Relaxed point defects in Nb3Si (P42/n)

Each is one defect in a periodic cell, named by the atoms that it adds and removes. Nearby atoms may have rearranged, and its site needn't be the most stable one. Unless it was free, the lattice is the bulk crystal's, which may come from another functional.

One interstitial Be atom (BeNb48Si16), relaxed in r2SCAN with the lattice free:
65
Lattice="-0.0142 -0.042 10.3838 10.24 -0.0477 5.1778 -0.0338 10.3 5.1498" pbc="T T T"
Nb 2.741 1.049 2.478
Si 0.461 2.261 2.757
Nb 5.477 0.581 3.965
Si 2.233 4.66 5.014
Si 2.879 0.426 5.058
Nb 1.065 2.366 5.314
Nb 4.038 2.737 5.284
Nb 3.397 6.677 6.298
Nb 1.681 8.722 6.287
Nb 0.358 5.759 6.39
Nb 9.64 0.334 6.542
Nb 5.764 4.764 6.55
Nb 6.68 1.689 6.635
Nb 8.679 3.384 6.668
Nb 2.321 4.064 7.643
Si 5.542 7.405 7.627
Nb 2.731 1.072 7.67
Si 0.43 2.224 7.934
Si 4.606 2.946 7.894
Nb 7.856 6.199 7.906
Nb 1.542 6.839 8.896
Nb 3.538 8.58 8.896
Nb 4.459 5.512 9.005
Nb 0.603 9.904 8.968
Nb 9.858 4.46 9.142
Nb 5.501 0.928 9.173
Nb 6.8 3.586 9.23
Nb 8.54 1.524 9.255
Si 2.844 0.432 10.224
Si 2.215 4.676 10.205
Nb 9.142 7.844 10.224
Nb 6.172 7.508 10.265
Nb 1.045 2.367 10.499
Nb 3.992 2.776 10.526
Si 7.967 5.558 10.53
Si 7.359 9.812 10.475
Nb 3.399 6.678 11.494
Nb 1.656 8.704 11.461
Nb 0.354 5.744 11.601
Nb 9.583 0.291 11.721
Nb 4.738 9.646 11.66
Nb 6.682 1.617 11.838
Nb 8.672 3.379 11.82
Nb 5.732 4.718 11.756
Nb 2.379 4.019 12.834
Si 5.553 7.347 12.829
Si 9.789 7.942 12.777
Nb 7.564 9.19 13.012
Si 4.661 2.793 13.124
Nb 7.857 6.139 13.086
Nb 1.47 6.774 14.094
Nb 3.364 8.506 14.059
Nb 4.426 5.426 14.163
Be 5.573 9.009 14.239
Nb 0.543 9.913 14.163
Nb 9.866 4.425 14.317
Nb 8.519 1.508 14.428
Nb 6.793 3.532 14.444
Nb 9.122 7.813 15.404
Nb 6.205 7.208 15.493
Si 7.255 9.732 15.612
Si 8.054 5.473 15.745
Nb 4.721 9.572 16.685
Si 9.743 7.965 17.959
Nb 7.437 9.146 18.205
